Relaxed structures from a DFT study of benzotriazole adsorbed on a free monolayer of MoS2

They can include metastable forms and reference structures, such as a clean host or a free molecule. Learned potentials proposed many of the starting structures, and made any amorphous part.

A slab (C6H5Mo16N3S32), relaxed in r2SCAN+rVV10 with the first atom held:
62
Lattice="12.6927 0 0 -6.3464 10.9922 0 0 0 24" pbc="T T F"
S 1.587 0.916 5
S 4.768 0.917 4.992
S 7.942 0.917 5.003
S 11.111 0.917 5.006
S 0.004 3.668 5.005
S 3.179 3.671 4.994
S 6.355 3.67 4.999
S 9.526 3.667 5.007
S -1.58 6.414 5.007
S 1.593 6.417 5.005
S 4.766 6.418 5.005
S 7.938 6.415 5.006
S -3.169 9.161 5.003
S 0.008 9.162 5.005
S 3.179 9.163 5.009
S 6.35 9.162 5.008
Mo 3.179 1.835 6.544
Mo 0.005 1.835 6.559
Mo 6.352 1.836 6.552
Mo 9.525 1.835 6.561
Mo -1.581 4.583 6.563
Mo 1.594 4.583 6.557
Mo 4.767 4.583 6.555
Mo 7.938 4.582 6.56
Mo -3.168 7.33 6.561
Mo 0.007 7.331 6.562
Mo 3.179 7.33 6.563
Mo 6.351 7.33 6.563
Mo -4.754 10.078 6.56
Mo -1.581 10.08 6.556
Mo 1.592 10.079 6.562
Mo 4.765 10.079 6.564
S 1.597 0.922 8.11
S 4.762 0.926 8.097
S 7.934 0.922 8.115
S 11.112 0.92 8.117
S 0.011 3.666 8.117
S 3.183 3.661 8.101
S 6.349 3.664 8.114
S 9.524 3.667 8.117
S -1.581 6.416 8.118
S 1.594 6.412 8.118
S 4.765 6.409 8.118
S 7.939 6.414 8.117
S -3.166 9.164 8.114
S 0.003 9.165 8.117
S 3.178 9.162 8.119
S 6.353 9.163 8.118
C 3.415 0.245 11.25
H -1.667 9.521 11.226
H -3.857 10.677 11.223
C 5.856 0.33 11.281
C 3.442 1.64 11.283
C 5.877 1.712 11.31
H 6.804 2.272 11.331
C 4.644 2.37 11.315
H 1.489 2.535 11.288
N 2.493 2.612 11.317
C -1.702 10.604 11.253
H 0.443 10.772 11.274
N 4.342 3.711 11.366
N 3.06 3.844 11.368

A slab (C6H5Mo16N3S32), relaxed in r2SCAN+rVV10 with the first atom held:
62
Lattice="12.6927 0 0 -6.3464 10.9922 0 0 0 24" pbc="T T F"
S 1.587 0.916 5
S 4.764 0.918 5.005
S 7.933 0.919 5.009
S 11.103 0.918 5.003
S -0.004 3.666 4.992
S 3.177 3.666 4.993
S 6.349 3.666 5.005
S 9.517 3.666 5.005
S -1.588 6.416 5.003
S 1.587 6.422 4.996
S 4.761 6.416 5.003
S 7.933 6.414 5.007
S -3.172 9.162 5.006
S 0 9.165 5.007
S 3.172 9.165 5.005
S 6.346 9.161 5.005
Mo 1.586 4.585 6.542
Mo 0 1.836 6.552
Mo 3.173 1.836 6.552
Mo 6.347 1.836 6.564
Mo 9.52 1.835 6.562
Mo -1.585 4.583 6.556
Mo 4.759 4.583 6.556
Mo 7.933 4.582 6.562
Mo -3.173 7.33 6.561
Mo 0.001 7.33 6.558
Mo 3.173 7.33 6.558
Mo 6.345 7.33 6.561
Mo -4.76 10.078 6.559
Mo -1.587 10.079 6.562
Mo 1.587 10.079 6.563
Mo 4.76 10.079 6.56
S 1.586 0.922 8.111
S 4.755 0.923 8.116
S 7.934 0.92 8.119
S 11.111 0.92 8.114
S 0.009 3.669 8.097
S 3.166 3.669 8.099
S 6.343 3.669 8.118
S 9.523 3.669 8.117
S -1.584 6.412 8.114
S 1.587 6.409 8.11
S 4.757 6.412 8.116
S 7.933 6.414 8.117
S -3.174 9.163 8.116
S 0 9.16 8.117
S 3.174 9.161 8.116
S 6.346 9.163 8.116
H 0.055 1.132 11.229
H 10.655 2.455 11.232
H 3.025 1.687 11.286
C 0.08 2.215 11.255
N 2.591 2.595 11.319
C 1.276 2.933 11.285
C -1.082 2.965 11.258
C 1.309 4.34 11.312
C -1.063 4.374 11.283
H -2.005 4.908 11.278
C 0.124 5.08 11.307
H 0.148 6.163 11.326
N 3.377 3.701 11.364
N 2.622 4.747 11.359

A slab (C6H5Mo16N3S32), relaxed in r2SCAN+rVV10 with the first atom held:
62
Lattice="12.6927 0 0 -6.3464 10.9922 0 0 0 24" pbc="T T F"
S 1.587 0.916 5
S 4.762 0.914 5.007
S 7.933 0.912 5.015
S 11.103 0.913 5.012
S 0 3.662 5.013
S 3.172 3.663 5.012
S 6.345 3.66 5.014
S 9.52 3.659 5.015
S -1.585 6.407 5.014
S 1.586 6.407 5.017
S 4.757 6.406 5.015
S 7.931 6.406 5.011
S -3.171 9.153 4.999
S 0.002 9.154 5.011
S 3.17 9.154 5.013
S 6.34 9.152 5.004
Mo -4.761 10.072 6.549
Mo 0.001 1.827 6.563
Mo 3.174 1.827 6.561
Mo 6.345 1.827 6.568
Mo 9.519 1.827 6.571
Mo -1.586 4.575 6.57
Mo 1.586 4.574 6.571
Mo 4.758 4.574 6.57
Mo 7.932 4.575 6.569
Mo -3.174 7.325 6.564
Mo -0.001 7.324 6.571
Mo 3.172 7.323 6.571
Mo 6.345 7.323 6.566
Mo -1.588 10.073 6.559
Mo 1.585 10.072 6.569
Mo 4.758 10.072 6.564
S 1.59 0.905 8.106
S 4.756 0.91 8.121
S 7.931 0.911 8.125
S 11.111 0.91 8.123
S 0.001 3.656 8.125
S 3.172 3.654 8.125
S 6.345 3.659 8.125
S 9.519 3.66 8.126
S -1.591 6.41 8.125
S 1.585 6.407 8.127
S 4.76 6.407 8.125
S 7.933 6.41 8.122
S -3.178 9.164 8.105
S -0.006 9.16 8.123
S 3.173 9.157 8.124
S 6.35 9.159 8.115
H 7.22 7.937 11.216
H 6.145 10.76 11.247
H -3.254 6.839 11.261
C -3.317 7.92 11.282
H -1.178 8.144 11.339
C -4.563 8.521 11.255
C -2.125 8.67 11.326
C -4.573 9.917 11.282
C -2.141 10.052 11.348
C -3.39 10.677 11.329
N -5.547 10.863 11.297
N 2.618 1.019 11.37
N 1.333 1.118 11.351
H -1.23 10.636 11.383

A slab (C6H5Mo16N3S32), relaxed in r2SCAN+rVV10 with the first atom held:
62
Lattice="12.6927 0 0 -6.3464 10.9922 0 0 0 24" pbc="T T F"
S 1.587 0.916 5
S 4.759 0.916 5.012
S 7.927 0.917 5.015
S 11.096 0.915 5.005
S -0.004 3.67 5
S 3.173 3.667 5.007
S 6.343 3.665 5.015
S 9.514 3.666 5.012
S -1.59 6.416 5.015
S 1.583 6.418 5.012
S 4.757 6.415 5.015
S 7.929 6.415 5.016
S -3.174 9.161 5.013
S -0.004 9.162 5.017
S 3.167 9.161 5.014
S 6.343 9.159 5.012
Mo -0.003 1.833 6.55
Mo 3.17 1.835 6.562
Mo 6.341 1.833 6.571
Mo 9.515 1.834 6.567
Mo -1.589 4.581 6.565
Mo 1.584 4.581 6.56
Mo 4.756 4.582 6.569
Mo 7.929 4.582 6.569
Mo -3.176 7.331 6.571
Mo -0.003 7.329 6.572
Mo 3.17 7.329 6.57
Mo 6.343 7.33 6.572
Mo -4.763 10.08 6.564
Mo -1.591 10.079 6.571
Mo 1.583 10.078 6.572
Mo 4.756 10.077 6.565
S 1.58 0.924 8.108
S 4.751 0.92 8.125
S 7.93 0.919 8.126
S 11.108 0.92 8.116
S 0.002 3.658 8.106
S 3.166 3.664 8.121
S 6.342 3.666 8.126
S 9.518 3.666 8.123
S -1.589 6.41 8.127
S 1.584 6.408 8.124
S 4.755 6.413 8.126
S 7.93 6.414 8.126
S -3.18 9.165 8.126
S -0.005 9.162 8.127
S 3.171 9.162 8.125
S 6.344 9.167 8.124
H 10.457 2.346 11.211
H 5.963 10.952 11.244
N 0.225 0.76 11.301
C -0.077 2.084 11.289
C 1.188 2.698 11.345
C -1.263 2.819 11.257
C -1.129 4.195 11.287
H -2.019 4.812 11.261
C 0.132 4.823 11.337
H 0.175 5.905 11.349
N 1.567 0.567 11.363
N 2.151 1.716 11.389
C 1.303 4.091 11.366
H 2.276 4.564 11.405
